Relaxed point defects in V2O5 (Pnma)

Each is one defect in a periodic cell, named by the atoms that it adds and removes. Nearby atoms may have rearranged, and its site needn't be the most stable one. Unless it was free, the lattice is the bulk crystal's, which may come from another functional.

One interstitial Cl atom (ClO60V24, charge -1), loosely relaxed in r2SCAN+rVV10:
85
Lattice="0 0 9.8471 9.8957 0 0 0 10.6649 0" pbc="T T T"
V 3.591 0.905 0
O 4.004 2.741 0.018
V 3.681 8.056 0.173
O 0.9 2.729 0.325
O 4.216 6.287 0.299
O 4.234 9.814 0.334
O 0.663 6.246 0.469
O 0.539 9.763 0.535
V 0.8 4.427 1.036
O 6.935 6.119 1.112
V 0.691 7.984 1.121
V 0.589 0.859 1.206
O 6.378 2.947 1.163
O 6.974 9.876 1.181
O 2.407 0.964 1.277
O 2.525 4.559 1.421
Cl 8.542 2.004 1.492
O 2.422 8.052 1.464
O 4.942 0.906 2.443
O 4.92 7.981 2.415
O 0.082 4.389 2.472
O 4.878 4.493 2.501
O 9.862 7.966 2.553
O 0.356 0.512 2.763
O 7.403 4.412 3.444
O 7.385 8.017 3.466
O 7.388 0.792 3.635
O 2.178 6.19 3.8
V 5.656 7.999 3.831
V 5.638 0.883 3.875
O 2.175 2.57 3.896
V 5.677 4.455 3.872
O 2.202 9.752 3.947
O 5.592 2.658 4.474
O 5.628 6.229 4.481
O 9.215 6.171 4.542
O 5.556 9.76 4.457
O 9.243 2.603 4.563
V 8.676 4.388 4.708
V 8.654 7.945 4.746
O 9.194 9.728 4.712
V 8.681 0.845 4.876
V 1.27 6.175 5.113
V 1.268 2.618 5.21
V 1.261 9.721 5.24
O 4.277 0.881 5.337
O 0.728 4.406 5.296
O 0.715 7.937 5.304
O 4.273 7.991 5.276
O 4.343 4.448 5.364
O 0.731 0.85 5.473
V 4.263 6.247 5.939
V 4.246 9.76 5.95
V 4.274 2.668 5.957
O 7.77 4.389 6.023
O 7.736 7.878 6.049
O 7.819 0.932 6.214
O 2.554 6.214 6.374
O 2.584 2.707 6.453
O 2.564 9.686 6.476
O 5.12 2.64 7.318
O 5.039 6.346 7.33
O 0.091 9.568 7.338
O 5.087 9.737 7.307
O 0.05 2.803 7.371
O 0.087 6.211 7.41
O 7.508 6.231 8.408
O 2.746 0.744 8.507
O 7.532 9.808 8.462
O 7.545 2.689 8.604
O 2.547 4.675 8.64
O 2.765 8.065 8.712
V 9.321 2.671 8.85
V 9.229 6.215 8.825
V 9.272 9.752 8.765
O 9.571 0.847 9.139
O 5.475 4.544 9.173
O 5.563 0.93 9.371
V 5.996 2.765 9.476
O 9.299 4.469 9.467
O 9.263 7.986 9.467
O 5.657 8.052 9.46
V 6.143 6.259 9.581
V 6.174 9.85 9.651
V 3.595 4.533 9.839

One interstitial Cl atom (ClO60V24, charge +1), loosely relaxed in r2SCAN+rVV10:
85
Lattice="0 0 9.8471 9.8957 0 0 0 10.6649 0" pbc="T T T"
V 3.699 4.431 0.162
V 3.7 7.988 0.168
O 4.253 2.637 0.321
O 4.267 9.773 0.29
O 0.611 2.661 0.436
O 0.627 6.222 0.43
O 4.25 6.205 0.366
O 0.547 9.763 0.48
V 0.672 0.879 1.038
V 0.688 4.454 1.048
O 7.082 2.642 1.077
O 7.098 6.207 1.135
V 0.683 7.986 1.076
O 7.087 9.789 1.073
O 2.416 0.794 1.197
O 2.416 4.433 1.423
O 2.412 8.019 1.427
O 4.935 4.384 2.443
O 4.901 8.029 2.412
O 0.083 0.955 2.527
O 9.831 4.463 2.454
O 9.859 7.953 2.502
O 4.921 0.898 2.57
O 7.46 0.871 3.365
Cl 2.994 2.212 3.372
O 7.412 4.463 3.397
O 7.386 8.002 3.421
O 2.107 9.811 3.746
V 5.706 4.438 3.839
O 2.022 6.118 3.844
V 5.662 7.984 3.816
V 5.794 0.855 3.922
O 1.743 3.101 3.91
O 5.596 6.213 4.423
O 5.756 2.66 4.539
O 5.652 9.741 4.489
O 9.244 9.799 4.526
O 9.185 6.238 4.578
V 8.659 0.892 4.707
O 9.083 2.706 4.713
V 8.657 8.024 4.687
V 8.561 4.495 4.767
V 1.277 9.804 5.103
V 1.22 6.255 5.213
O 0.699 0.95 5.326
O 4.371 4.416 5.332
O 0.739 8.028 5.304
O 4.327 7.979 5.313
O 4.569 0.87 5.52
V 1.067 2.753 5.551
O 0.55 4.483 5.567
O 7.644 0.793 5.943
V 4.286 6.204 5.947
V 4.437 2.663 5.975
O 7.547 4.559 6.001
O 7.761 8.045 6.005
V 4.339 9.729 5.992
O 2.631 2.631 6.275
O 2.602 9.821 6.311
O 2.573 6.196 6.391
O 5.051 6.213 7.346
O 0.17 2.611 7.381
O 5.081 2.776 7.43
O 0.07 6.298 7.377
O 5.044 9.62 7.42
O 0.109 9.781 7.403
O 7.537 2.68 8.345
O 7.498 9.758 8.335
O 7.486 6.208 8.389
O 2.93 0.904 8.457
O 2.821 4.442 8.678
O 2.819 7.971 8.687
V 9.222 2.661 8.781
V 9.2 6.239 8.781
V 9.195 9.763 8.784
O 5.674 0.882 9.368
O 9.23 0.895 9.421
O 9.286 4.433 9.37
O 9.238 7.991 9.424
O 5.653 4.433 9.465
O 5.663 7.971 9.471
V 6.197 2.659 9.6
V 6.203 9.751 9.592
V 6.207 6.206 9.661
V 3.728 0.872 9.832

One interstitial Cl atom (ClO60V24, charge +3), loosely relaxed in r2SCAN+rVV10:
85
Lattice="0 0 9.8471 9.8957 0 0 0 10.6649 0" pbc="T T T"
V 3.643 0.889 0.176
O 4.217 2.657 0.28
V 3.699 4.47 0.317
V 3.693 7.964 0.314
O 4.212 9.778 0.262
O 0.75 2.69 0.369
O 4.365 6.219 0.426
O 0.743 9.758 0.371
O 0.619 6.223 0.47
V 0.869 0.893 0.966
O 6.685 2.225 1.07
V 0.698 4.452 1.071
O 7.136 6.221 1.132
V 0.696 7.995 1.07
O 6.647 10.196 1.074
Cl 7.494 0.863 1.166
O 2.411 4.459 1.535
O 2.409 7.991 1.536
O 2.517 0.88 1.566
O 0.001 0.896 2.308
O 4.892 4.41 2.395
O 9.791 4.376 2.445
O 4.894 8.028 2.384
O 9.788 8.071 2.444
O 4.884 0.902 2.499
O 7.329 4.359 3.485
O 7.326 8.09 3.489
O 2.145 6.223 3.746
O 7.294 0.892 3.775
O 2.147 2.639 3.8
V 5.609 4.45 3.829
V 5.604 7.996 3.822
O 2.15 9.808 3.802
V 5.543 0.895 3.954
O 5.545 6.224 4.437
O 5.464 2.683 4.505
O 9.167 6.224 4.515
O 5.45 9.767 4.488
O 9.206 2.645 4.586
O 9.208 9.804 4.582
V 8.634 4.446 4.736
V 8.634 8.001 4.737
V 8.662 0.891 4.938
V 1.235 2.678 5.102
V 1.255 6.225 5.065
V 1.233 9.772 5.102
O 0.702 4.452 5.24
O 0.701 7.997 5.24
O 4.28 4.456 5.342
O 4.277 7.992 5.335
O 0.736 0.891 5.366
O 4.314 0.891 5.502
V 4.239 2.722 6.009
V 4.236 6.225 5.984
V 4.234 9.728 5.999
O 7.778 4.451 6.079
O 7.782 7.998 6.082
O 7.926 0.888 6.351
O 2.568 2.711 6.398
O 2.52 6.225 6.354
O 2.568 9.734 6.399
O 0.139 2.818 7.273
O 0.132 9.632 7.274
O 5.098 2.823 7.425
O 0.081 6.222 7.371
O 4.988 6.226 7.401
O 5.104 9.625 7.415
O 7.499 6.217 8.381
O 7.57 2.607 8.513
O 7.565 9.836 8.528
V 9.396 2.697 8.723
V 9.392 9.75 8.725
O 2.565 0.896 8.839
O 2.845 4.541 8.819
V 9.235 6.222 8.777
O 2.832 7.887 8.821
O 5.442 0.888 9.068
V 5.975 2.67 9.129
V 5.959 9.748 9.114
O 9.567 0.892 9.157
O 9.295 4.431 9.382
O 9.294 8.015 9.381
O 5.756 4.382 9.513
O 5.752 8.044 9.498
V 6.261 6.211 9.653

One interstitial Cl atom (ClO60V24, charge +5), loosely relaxed in r2SCAN+rVV10:
85
Lattice="0 0 9.8471 9.8957 0 0 0 10.6649 0" pbc="T T T"
V 3.617 4.457 0.258
O 0.618 9.791 0.331
O 0.594 2.657 0.442
O 0.597 6.259 0.439
O 4.147 2.632 0.46
O 4.145 6.282 0.461
O 4.377 9.789 0.761
V 0.553 0.919 1.004
V 4.033 0.945 0.982
O 7.075 2.752 1.032
O 7.072 6.164 1.034
V 0.553 7.998 1.002
V 4.033 7.966 0.981
O 7.29 9.785 1.01
V 0.625 4.458 1.06
O 2.371 0.839 1.329
O 2.371 8.076 1.328
O 2.346 4.455 1.501
O 9.776 0.868 2.443
O 9.773 8.043 2.44
O 9.762 4.457 2.456
O 4.754 1.038 2.582
O 4.861 4.457 2.554
O 4.755 7.877 2.581
O 7.339 0.93 3.397
O 7.338 7.98 3.398
O 7.361 4.455 3.469
O 2.14 9.787 3.749
O 2.132 2.638 3.76
O 2.131 6.274 3.76
V 5.673 4.457 3.929
V 5.741 0.953 3.973
V 5.741 7.958 3.973
O 9.209 2.672 4.527
O 9.208 6.246 4.528
O 5.676 9.789 4.489
O 9.191 9.792 4.45
O 5.661 2.667 4.593
O 5.66 6.247 4.594
V 8.68 0.925 4.704
V 8.664 4.459 4.721
V 8.679 7.993 4.706
V 1.175 9.793 5.012
V 1.272 2.687 5.096
V 1.272 6.233 5.096
O 0.679 0.881 5.307
O 0.744 4.46 5.281
O 0.678 8.039 5.306
O 4.457 0.892 5.453
O 4.389 4.458 5.486
O 4.459 8.025 5.456
O 7.687 0.893 5.952
O 7.686 8.015 5.954
V 4.387 9.792 5.992
V 4.284 2.689 6.093
O 7.798 4.454 6.054
V 4.283 6.228 6.093
O 2.592 9.791 6.32
O 2.557 2.584 6.368
O 2.556 6.333 6.368
O 0.049 2.641 7.37
O 0.05 6.268 7.366
O 9.766 9.789 7.357
O 4.978 9.789 7.472
O 4.942 2.637 7.55
O 4.941 6.275 7.551
O 7.439 2.666 8.309
O 7.441 6.241 8.311
Cl 2.254 9.794 8.308
O 7.319 9.785 8.282
O 2.916 0.356 8.659
O 2.918 8.568 8.66
V 9.159 2.692 8.752
O 2.765 4.463 8.765
V 9.162 6.222 8.75
V 9.006 9.79 8.771
O 9.141 0.897 9.414
O 9.241 4.458 9.37
O 9.143 8.018 9.411
O 5.527 4.458 9.483
O 5.587 0.893 9.639
V 6.181 2.714 9.56
V 6.182 6.201 9.56
O 5.584 8.022 9.636
V 6.21 9.79 9.676

One interstitial Cl atom (ClO60V24, atomic moments summing to 0.9 μB), loosely relaxed in r2SCAN+rVV10:
85
Lattice="0 0 9.8471 9.8957 0 0 0 10.6649 0" pbc="T T T"
V 3.579 4.456 0.119
V 3.558 7.968 0.082
O 4.096 9.747 0.13
O 4.133 2.683 0.188
O 4.12 6.218 0.317
O 0.607 9.801 0.532
O 0.574 2.643 0.557
O 0.609 6.224 0.579
O 6.842 6.26 1.089
V 0.694 8.022 1.147
O 6.631 9.444 1.126
Cl 8.252 0.816 1.236
O 6.702 2.943 1.154
V 0.688 4.441 1.158
V 0.717 0.899 1.263
O 2.478 0.88 1.259
O 2.416 4.388 1.498
O 2.426 8.045 1.481
O 4.989 0.871 2.431
O 4.899 4.463 2.414
O 4.888 7.99 2.446
O 9.86 4.412 2.586
O 9.87 8.055 2.577
O 0.457 0.917 2.844
O 7.453 0.887 3.537
O 7.387 4.435 3.483
O 7.391 8.018 3.479
V 5.65 4.445 3.822
O 2.185 6.226 3.771
V 5.656 7.997 3.841
V 5.684 0.887 3.86
O 2.21 2.621 3.941
O 2.201 9.838 3.929
O 5.599 2.662 4.443
O 5.6 6.219 4.446
O 9.234 6.23 4.55
O 5.608 9.783 4.465
O 9.237 2.663 4.637
O 9.245 9.796 4.631
V 8.675 4.455 4.739
V 8.677 8.006 4.734
V 8.717 0.897 4.859
V 1.287 6.229 5.091
V 1.287 2.681 5.243
V 1.288 9.778 5.238
O 4.298 0.89 5.318
O 4.31 4.437 5.292
O 0.741 4.464 5.302
O 0.746 7.994 5.302
O 4.335 8.003 5.332
O 0.728 0.896 5.521
V 4.278 2.667 5.942
V 4.268 6.213 5.92
V 4.288 9.78 5.954
O 7.751 0.891 6.128
O 7.798 4.484 6.069
O 7.797 7.977 6.063
O 2.562 6.221 6.361
O 2.595 2.739 6.476
O 2.602 9.716 6.472
O 5.121 2.659 7.304
O 5.049 6.182 7.312
O 5.126 9.814 7.32
O 0.103 2.889 7.374
O 0.109 9.56 7.373
O 0.107 6.226 7.491
O 2.789 0.92 8.449
O 7.507 6.217 8.42
O 7.542 2.697 8.497
O 7.544 9.738 8.499
O 2.568 4.498 8.732
O 2.525 7.901 8.714
V 9.274 2.711 8.792
V 9.281 9.738 8.791
V 9.216 6.226 8.88
O 9.501 0.891 9.044
O 5.456 7.944 9.209
O 5.487 4.482 9.274
O 5.615 0.885 9.435
O 9.275 4.455 9.517
V 6.091 6.225 9.529
O 9.271 7.992 9.518
V 6.05 9.692 9.517
V 6.074 2.733 9.559
V 3.658 0.888 9.782

One interstitial Cl atom (ClO60V24, charge +2, atomic moments summing to 0.8 μB), loosely relaxed in r2SCAN+rVV10:
85
Lattice="0 0 9.8471 9.8957 0 0 0 10.6649 0" pbc="T T T"
V 3.714 0.873 0.033
V 3.696 4.445 0.156
V 3.696 7.992 0.157
O 4.252 9.782 0.308
O 4.25 2.645 0.363
O 0.624 6.222 0.401
O 4.245 6.211 0.363
O 0.566 2.664 0.473
O 0.555 9.777 0.456
V 0.683 7.991 1.049
V 0.645 0.871 1.059
O 7.082 2.643 1.118
V 0.673 4.472 1.055
O 7.095 6.224 1.135
O 7.095 9.782 1.074
O 2.39 0.838 1.272
O 2.401 4.435 1.413
O 2.406 8.02 1.414
O 4.901 8.029 2.434
O 0.028 0.92 2.541
O 4.904 4.397 2.471
O 9.816 4.512 2.463
O 9.854 7.962 2.473
O 4.888 0.9 2.574
O 7.435 0.875 3.339
Cl 2.98 2.316 3.312
O 7.406 4.444 3.371
O 7.391 8.004 3.437
O 1.647 2.958 3.781
V 5.709 4.45 3.85
O 2.114 6.129 3.83
V 5.665 7.988 3.833
O 2.152 9.835 3.776
V 5.772 0.852 3.917
O 5.611 6.212 4.446
O 5.738 2.658 4.536
O 9.232 6.229 4.545
O 5.657 9.753 4.505
O 9.271 9.786 4.523
V 8.667 0.864 4.639
O 9.165 2.683 4.662
V 8.618 4.491 4.682
V 8.678 8.01 4.681
V 1.305 9.774 5.124
V 1.266 6.235 5.175
O 0.721 0.936 5.337
O 0.775 8.011 5.294
O 4.338 7.985 5.339
O 4.379 4.413 5.353
O 4.519 0.882 5.498
O 0.641 4.444 5.47
V 0.966 2.687 5.728
O 7.684 0.813 5.902
V 4.437 2.665 5.982
O 7.655 4.526 5.957
V 4.294 6.212 5.966
O 7.809 8.017 6.015
V 4.338 9.736 6.008
O 2.599 2.658 6.218
O 2.578 6.185 6.394
O 2.604 9.822 6.352
O 0.059 6.239 7.345
O 0.161 2.624 7.386
O 5.065 2.749 7.443
O 5.05 6.217 7.368
O 5.047 9.665 7.434
O 0.095 9.813 7.375
O 7.492 9.79 8.333
O 7.53 2.674 8.384
O 7.484 6.192 8.386
O 2.883 0.918 8.524
O 2.829 4.428 8.666
O 2.825 7.978 8.672
V 9.187 2.667 8.823
V 9.201 6.237 8.755
V 9.193 9.77 8.762
O 5.657 0.892 9.403
O 9.218 0.908 9.428
O 9.266 4.426 9.385
O 9.257 7.998 9.371
O 5.653 4.432 9.479
O 5.659 7.984 9.465
V 6.203 9.759 9.6
V 6.172 2.663 9.659
V 6.207 6.218 9.661

One interstitial Cl atom (ClO60V24, charge +4, atomic moments summing to 0.9 μB), loosely relaxed in r2SCAN+rVV10:
85
Lattice="0 0 9.8471 9.8957 0 0 0 10.6649 0" pbc="T T T"
V 3.662 0.89 0.193
O 4.274 2.652 0.27
V 3.717 4.472 0.332
V 3.713 7.968 0.33
O 4.268 9.788 0.258
O 0.757 2.682 0.38
O 4.379 6.221 0.422
O 0.753 9.764 0.38
O 0.624 6.223 0.476
V 0.873 0.891 0.994
O 6.81 2.176 1.073
V 0.706 4.452 1.08
O 7.162 6.221 1.129
V 0.704 7.994 1.079
O 6.785 10.248 1.077
Cl 7.518 0.873 1.304
O 2.422 4.452 1.542
O 2.421 7.996 1.543
O 2.535 0.885 1.571
O 0.029 0.892 2.353
O 4.905 4.402 2.371
O 4.906 8.039 2.367
O 4.916 0.893 2.468
O 9.801 4.377 2.454
O 9.799 8.068 2.453
O 7.324 4.349 3.484
O 7.323 8.097 3.489
O 7.29 0.889 3.735
O 2.132 2.643 3.81
V 5.605 4.452 3.811
O 2.131 6.223 3.768
V 5.603 7.992 3.809
O 2.137 9.803 3.814
V 5.543 0.891 3.939
O 5.526 6.222 4.421
O 5.443 2.675 4.481
O 9.159 6.224 4.526
O 5.438 9.77 4.475
O 9.192 2.643 4.581
O 9.193 9.804 4.579
V 8.623 4.451 4.744
V 8.624 7.995 4.745
V 8.666 0.89 4.935
V 1.207 2.681 5.103
V 1.242 6.224 5.087
V 1.207 9.767 5.104
O 0.689 4.447 5.27
O 4.253 4.446 5.317
O 0.69 8 5.27
O 4.251 7.998 5.314
O 0.716 0.891 5.38
O 4.292 0.89 5.48
V 4.201 2.726 5.962
V 4.219 6.222 5.971
V 4.199 9.719 5.958
O 7.765 4.448 6.083
O 7.769 7.998 6.087
O 7.872 0.889 6.313
O 2.56 2.704 6.397
O 2.514 6.222 6.371
O 2.559 9.741 6.401
O 0.143 2.761 7.319
O 0.14 9.686 7.317
O 5.101 2.848 7.393
O 0.089 6.221 7.38
O 4.99 6.224 7.373
O 5.105 9.596 7.386
O 7.508 6.221 8.377
O 7.547 2.618 8.492
O 7.546 9.828 8.496
V 9.377 2.699 8.762
O 2.863 4.528 8.833
V 9.239 6.222 8.783
O 2.853 7.906 8.835
V 9.375 9.747 8.761
O 2.587 0.896 8.851
V 5.917 2.696 8.988
V 5.914 9.738 8.985
O 5.475 0.889 9.058
O 9.438 0.891 9.282
O 9.287 4.426 9.392
O 9.289 8.019 9.39
O 5.773 4.386 9.491
O 5.771 8.052 9.483
V 6.277 6.216 9.657

One interstitial Cl atom (ClO60V24, charge +5), loosely relaxed in HSE06:
85
Lattice="0 0 9.8471 9.8957 0 0 0 10.6649 0" pbc="T T T"
V 3.625 4.457 0.217
O 0.605 9.787 0.309
O 0.586 2.649 0.436
O 4.147 2.631 0.448
O 0.59 6.263 0.429
O 4.149 6.285 0.452
O 4.347 9.791 0.738
V 0.55 0.905 0.967
V 4.027 0.954 0.975
V 0.642 4.457 1.033
V 0.55 8.005 0.965
V 4.027 7.96 0.976
O 7.008 2.741 1.092
O 7.011 6.172 1.092
O 7.179 9.793 1.138
O 2.385 0.844 1.265
O 2.385 8.068 1.267
O 2.359 4.459 1.447
O 9.782 0.858 2.384
O 9.79 4.461 2.408
O 9.78 8.046 2.381
O 4.751 1.057 2.567
O 4.909 4.461 2.606
O 4.751 7.866 2.568
O 7.321 0.927 3.506
O 7.39 4.46 3.535
O 7.321 7.992 3.506
O 2.089 2.641 3.723
O 2.092 6.275 3.723
O 2.099 9.79 3.727
V 5.717 0.962 3.96
V 5.705 4.461 3.96
V 5.718 7.959 3.96
O 9.227 2.661 4.546
O 9.229 6.251 4.543
O 5.647 9.793 4.456
O 9.21 9.788 4.453
O 5.659 2.658 4.59
O 5.66 6.263 4.59
V 8.727 0.92 4.768
V 8.699 4.456 4.758
V 8.727 7.99 4.768
V 1.17 9.789 4.984
V 1.279 2.689 5.058
V 1.28 6.226 5.058
O 0.711 0.873 5.309
O 0.762 4.458 5.251
O 0.71 8.04 5.308
O 4.455 0.894 5.424
O 4.458 8.027 5.424
O 4.43 4.462 5.482
V 4.395 9.793 5.94
O 7.828 0.889 6.047
O 7.83 8.016 6.047
V 4.287 2.695 6.062
O 7.884 4.459 6.091
V 4.288 6.227 6.063
O 2.566 2.613 6.306
O 2.567 6.313 6.306
O 2.592 9.786 6.311
O 0.024 2.643 7.426
O 0.025 6.268 7.422
O 5.011 9.794 7.375
O 9.689 9.792 7.379
O 4.926 2.64 7.498
O 4.926 6.286 7.499
Cl 2.239 9.778 8.153
O 7.425 2.676 8.389
O 7.425 6.233 8.389
O 7.305 9.789 8.396
O 2.878 0.306 8.529
O 2.882 8.587 8.526
O 2.8 4.461 8.736
V 9.146 2.692 8.789
V 9.147 6.219 8.786
V 8.995 9.788 8.797
O 9.124 0.895 9.433
O 9.244 4.456 9.39
O 9.125 8.015 9.429
O 5.524 4.458 9.509
O 5.57 0.89 9.646
V 6.162 2.708 9.619
V 6.165 6.206 9.62
O 5.572 8.024 9.649
V 6.183 9.79 9.769

One interstitial Cl atom (ClO60V24, charge +4, atomic moments summing to 0.9 μB), loosely relaxed in HSE06:
85
Lattice="0 0 9.8471 9.8957 0 0 0 10.6649 0" pbc="T T T"
V 3.67 0.89 0.108
O 4.273 2.646 0.244
O 4.272 9.796 0.237
V 3.728 4.466 0.28
V 3.726 7.977 0.279
O 0.76 2.678 0.36
O 4.378 6.222 0.401
O 0.758 9.766 0.358
O 0.62 6.222 0.464
V 0.87 0.89 0.965
V 0.72 4.451 1.049
V 0.719 7.993 1.046
O 6.797 2.144 1.101
O 6.778 10.291 1.103
O 7.117 6.218 1.158
Cl 7.493 0.88 1.348
O 2.537 0.885 1.475
O 2.436 4.45 1.474
O 2.436 7.999 1.474
O 0.057 0.889 2.314
O 4.926 4.4 2.419
O 9.827 4.375 2.403
O 4.928 8.04 2.417
O 9.826 8.068 2.399
O 4.911 0.891 2.559
O 7.32 4.363 3.553
O 7.319 8.079 3.556
O 2.058 6.221 3.732
O 7.291 0.888 3.79
O 2.04 2.643 3.762
V 5.605 4.454 3.841
V 5.604 7.99 3.841
O 2.046 9.81 3.765
V 5.557 0.89 3.992
O 5.49 6.222 4.426
O 5.436 2.678 4.507
O 5.433 9.766 4.504
O 9.18 2.642 4.602
O 9.15 6.223 4.555
O 9.183 9.805 4.599
V 8.625 4.452 4.785
V 8.628 7.995 4.785
V 8.669 0.89 4.961
V 1.179 2.678 5.065
V 1.217 6.223 5.052
V 1.181 9.771 5.066
O 0.683 4.441 5.258
O 4.26 4.438 5.325
O 0.686 8.006 5.255
O 4.259 8.006 5.326
O 0.716 0.891 5.37
O 4.339 0.89 5.528
V 4.199 6.222 5.949
V 4.216 2.729 5.969
V 4.216 9.717 5.969
O 7.816 4.448 6.125
O 7.823 8.002 6.128
O 7.925 0.887 6.339
O 2.582 2.693 6.323
O 2.496 6.22 6.311
O 2.583 9.752 6.326
O 4.958 6.22 7.328
O 0.144 2.756 7.379
O 5.1 2.871 7.399
O 0.073 6.218 7.433
O 5.104 9.577 7.396
O 0.144 9.688 7.377
O 7.5 6.219 8.436
O 7.525 2.631 8.531
O 7.526 9.819 8.535
O 2.655 0.891 8.749
V 9.369 2.695 8.791
O 2.913 4.529 8.789
V 9.23 6.221 8.813
O 2.908 7.911 8.789
V 9.368 9.749 8.788
O 5.486 0.891 9.042
V 5.91 2.701 8.978
V 5.91 9.735 8.979
O 9.417 0.89 9.304
O 9.29 4.421 9.403
O 9.292 8.022 9.398
O 5.767 4.376 9.5
O 5.769 8.063 9.492
V 6.266 6.216 9.693

One interstitial Cl atom (ClO60V24, charge +3), loosely relaxed in HSE06:
85
Lattice="0 0 9.8471 9.8957 0 0 0 10.6649 0" pbc="T T T"
V 3.631 0.888 0.054
O 4.183 2.648 0.234
O 4.185 9.786 0.219
O 0.747 2.69 0.348
V 3.701 4.459 0.263
V 3.697 7.976 0.261
O 0.741 9.755 0.346
O 4.36 6.219 0.406
O 0.599 6.222 0.465
V 0.857 0.89 0.934
V 0.706 4.451 1.045
V 0.703 7.993 1.042
O 6.613 2.181 1.053
O 6.588 10.249 1.051
Cl 7.428 0.873 1.184
O 7.094 6.213 1.162
O 2.511 0.88 1.447
O 2.418 4.465 1.471
O 2.416 7.985 1.47
O 0.019 0.89 2.267
O 9.816 4.369 2.4
O 9.812 8.074 2.396
O 4.917 4.394 2.46
O 4.919 8.045 2.454
O 4.866 0.896 2.647
O 7.34 4.38 3.558
O 7.339 8.066 3.559
O 2.063 2.643 3.743
O 2.088 6.224 3.712
O 2.066 9.815 3.744
O 7.325 0.891 3.815
V 5.621 4.449 3.869
V 5.62 7.996 3.866
V 5.584 0.893 4.039
O 5.523 6.223 4.447
O 9.179 6.225 4.546
O 9.21 2.648 4.61
O 5.494 2.687 4.562
O 5.487 9.761 4.553
O 9.212 9.804 4.604
V 8.653 4.451 4.778
V 8.655 8 4.778
V 8.683 0.893 4.958
V 1.247 6.226 5.032
V 1.222 2.678 5.06
V 1.221 9.776 5.058
O 0.713 4.449 5.234
O 0.714 8.003 5.231
O 0.753 0.893 5.356
O 4.295 4.454 5.353
O 4.295 7.995 5.351
O 4.381 0.891 5.573
V 4.255 2.73 6.015
V 4.226 6.224 5.968
V 4.254 9.72 6.011
O 7.848 4.455 6.124
O 7.854 8.001 6.125
O 2.592 2.704 6.319
O 2.513 6.224 6.299
O 2.594 9.743 6.319
O 7.973 0.889 6.358
O 0.158 2.836 7.345
O 0.156 9.615 7.343
O 5.071 2.865 7.441
O 0.064 6.218 7.437
O 4.963 6.222 7.364
O 5.079 9.587 7.437
O 7.481 6.215 8.44
O 7.542 2.62 8.536
O 7.542 9.826 8.542
O 2.601 0.892 8.71
V 9.388 2.7 8.753
O 2.874 4.554 8.78
V 9.213 6.221 8.813
O 2.867 7.876 8.781
V 9.385 9.747 8.751
O 5.434 0.891 9.003
V 5.965 2.673 9.106
V 5.958 9.743 9.097
O 9.538 0.891 9.17
O 9.279 4.424 9.402
O 9.279 8.019 9.396
O 5.747 4.37 9.531
O 5.752 8.057 9.518
V 6.242 6.207 9.697

One interstitial Cl atom (ClO60V24, charge +2, atomic moments summing to 0.8 μB), loosely relaxed in HSE06:
85
Lattice="0 0 9.8471 9.8957 0 0 0 10.6649 0" pbc="T T T"
V 3.698 4.448 0.095
V 3.7 7.992 0.107
O 4.234 2.648 0.33
O 4.236 6.208 0.319
O 4.243 9.783 0.278
O 0.547 2.669 0.449
O 0.611 6.227 0.376
O 0.547 9.775 0.433
V 0.663 0.87 1.016
V 0.68 4.478 1.008
V 0.686 7.996 1.013
O 7.016 9.791 1.134
O 2.399 0.849 1.198
O 6.975 2.642 1.178
O 7.018 6.208 1.169
O 2.407 4.438 1.333
O 2.407 8.011 1.342
O 9.834 4.523 2.39
O 9.875 7.972 2.419
O 0.049 0.905 2.468
O 4.949 4.385 2.517
O 4.936 8.019 2.487
O 4.943 0.903 2.599
Cl 2.985 2.41 3.293
O 7.447 0.877 3.455
O 7.423 4.444 3.475
O 7.406 7.997 3.512
O 1.603 2.884 3.742
O 2.073 6.112 3.786
O 2.114 9.862 3.752
V 5.77 0.85 3.945
V 5.722 4.45 3.888
V 5.682 7.988 3.868
O 5.608 6.208 4.464
O 5.65 9.755 4.523
O 5.753 2.657 4.569
O 9.24 6.219 4.58
O 9.273 9.794 4.555
V 8.673 0.874 4.746
O 9.145 2.684 4.71
V 8.705 8.009 4.727
V 8.627 4.48 4.778
V 1.262 6.232 5.124
V 1.292 9.784 5.086
O 0.792 8.009 5.241
O 4.369 4.407 5.339
O 4.342 7.982 5.326
O 0.716 0.94 5.354
O 4.469 0.883 5.459
O 0.656 4.434 5.464
V 0.962 2.688 5.754
V 4.433 2.657 5.944
V 4.284 6.211 5.939
O 7.755 0.812 6.023
V 4.313 9.733 5.977
O 7.71 4.529 6.053
O 7.886 8.023 6.062
O 2.577 2.664 6.181
O 2.572 6.189 6.33
O 2.586 9.803 6.307
O 5.032 6.213 7.319
O 0.161 2.633 7.378
O 5.08 2.725 7.371
O 0.029 6.258 7.37
O 5.025 9.665 7.375
O 0.052 9.793 7.403
O 7.477 6.197 8.444
O 7.476 9.787 8.412
O 2.951 0.917 8.469
O 7.551 2.677 8.472
O 2.88 4.423 8.605
O 2.876 7.981 8.623
V 9.194 2.669 8.823
V 9.192 6.243 8.764
V 9.18 9.766 8.778
O 5.659 0.897 9.415
O 9.245 0.916 9.401
O 9.288 4.423 9.356
O 9.258 7.999 9.37
O 5.65 4.426 9.478
O 5.657 7.985 9.491
V 6.136 2.662 9.705
V 6.188 6.217 9.688
V 6.183 9.76 9.653
V 3.721 0.873 9.833
